Relaxed structures: Cr4Ge2CN

In Cr4Ge2CN, the spins of the Cr atoms were started parallel, alternating in sign from one plane of Cr to the next, or absent. The atoms, the lattice and the sizes of the moments relaxed in each state.

Cr4Ge2CN (P-3m1), spins ferromagnetic, relaxed in PBEsol (VASP):
{"group": "P-3m1", "cell": {"a": 2.908, "c": 11.808}, "sites": [["C", "1a", 0, 0, 0], ["Cr", "2d", "1/3", "2/3", 0.0862], ["Cr", "2d", "1/3", "2/3", 0.4184], ["Ge", "2d", "1/3", "2/3", 0.7489], ["N", "1b", 0, 0, 0.5]]}

Cr4Ge2CN (started in P-3m1), spins alternating (11-20) planes, relaxed in r2SCAN (VASP):
{"group": "C2/m", "cell": {"a": 5.201, "b": 2.935, "c": 12.218, "beta": 90.25}, "sites": [["C", "2a", 0, 0, 0], ["Cr", "4i", 0.1579, 0.5, 0.0879], ["Cr", "4i", 0.1658, 0.5, 0.4077], ["Ge", "4i", 0.1697, 0.5, 0.7539], ["N", "2c", 0, 0, 0.5]]}

Cr4Ge2CN (started in P-3m1), spins alternating (11-20) planes, relaxed in PBEsol (VASP):
{"group": "C2/m", "cell": {"a": 5.066, "b": 2.906, "c": 11.817, "beta": 90.15}, "sites": [["C", "2a", 0, 0, 0], ["Cr", "4i", 0.1657, 0.5, 0.5825], ["Cr", "4i", 0.1658, 0.5, 0.9139], ["Ge", "4i", 0.1673, 0.5, 0.25], ["N", "2c", 0, 0, 0.5]]}

Cr4Ge2CN (P-3m1), no spin, relaxed in r2SCAN (VASP):
{"group": "P-3m1", "cell": {"a": 2.933, "c": 11.843}, "sites": [["C", "1a", 0, 0, 0], ["Cr", "2d", "1/3", "2/3", 0.0864], ["Cr", "2d", "1/3", "2/3", 0.4182], ["Ge", "2d", "1/3", "2/3", 0.7489], ["N", "1b", 0, 0, 0.5]]}

Cr4Ge2CN (P-3m1), no spin, relaxed in PBEsol (VASP):
{"group": "P-3m1", "cell": {"a": 2.908, "c": 11.806}, "sites": [["C", "1a", 0, 0, 0], ["Cr", "2d", "1/3", "2/3", 0.0862], ["Cr", "2d", "1/3", "2/3", 0.4187], ["Ge", "2d", "1/3", "2/3", 0.7487], ["N", "1b", 0, 0, 0.5]]}
